Relaxed surfaces of ZrNNb13 (P4/mmm)

Miller indices refer to the conventional cell with roughly a = 3.3 Å, c = 71.3 Å. A slab's termination, or an adsorbate's site, needn't be the most stable one. Unless it was free, the lattice is the bulk crystal's, which may come from another functional.

A (001) slab (3 N, 39 Nb and 3 Zr atoms), relaxed in r2SCAN with the first 37 atoms held:
45
Lattice="3.2951 0 0 0 3.2951 0 0 0 84.3238" pbc="T T F"
Nb 0 0 12.896
Nb 1.648 1.648 14.578
Nb 0 0 16.212
Nb 1.648 1.648 17.876
Nb 0 0 19.54
Nb 1.648 1.648 21.19
Nb 0 0 22.849
Nb 1.648 1.648 24.508
Nb 0 0 26.16
Nb 1.648 1.648 27.817
Nb 0 0 29.474
Nb 1.648 1.648 31.127
Nb 0 0 32.782
Nb 1.648 1.648 34.439
Nb 0 0 36.093
Nb 1.648 1.648 37.749
Nb 0 0 39.407
Nb 1.648 1.648 41.063
Nb 0 0 42.719
Nb 1.648 1.648 44.377
Nb 0 0 46.033
Nb 1.648 1.648 47.687
Nb 0 0 49.344
Nb 1.648 1.648 50.999
Nb 0 0 52.652
Nb 1.648 1.648 54.309
Nb 0 0 55.966
Nb 1.648 1.648 57.618
Nb 0 0 59.277
Nb 1.648 1.648 60.936
Nb 0 0 62.586
Nb 1.648 1.648 64.251
Nb 0 0 65.914
Nb 1.648 1.648 67.549
Nb 0 0 69.23
Nb 1.648 1.648 70.886
Nb 0 0 72.42
N 0 0 7.515
Zr 1.648 1.648 7.729
Nb 0 0 9.731
Nb 1.648 1.648 11.237
Zr 1.648 1.648 74.441
N 0 0 74.631
Zr 0 0 76.686
N 1.648 1.648 76.809
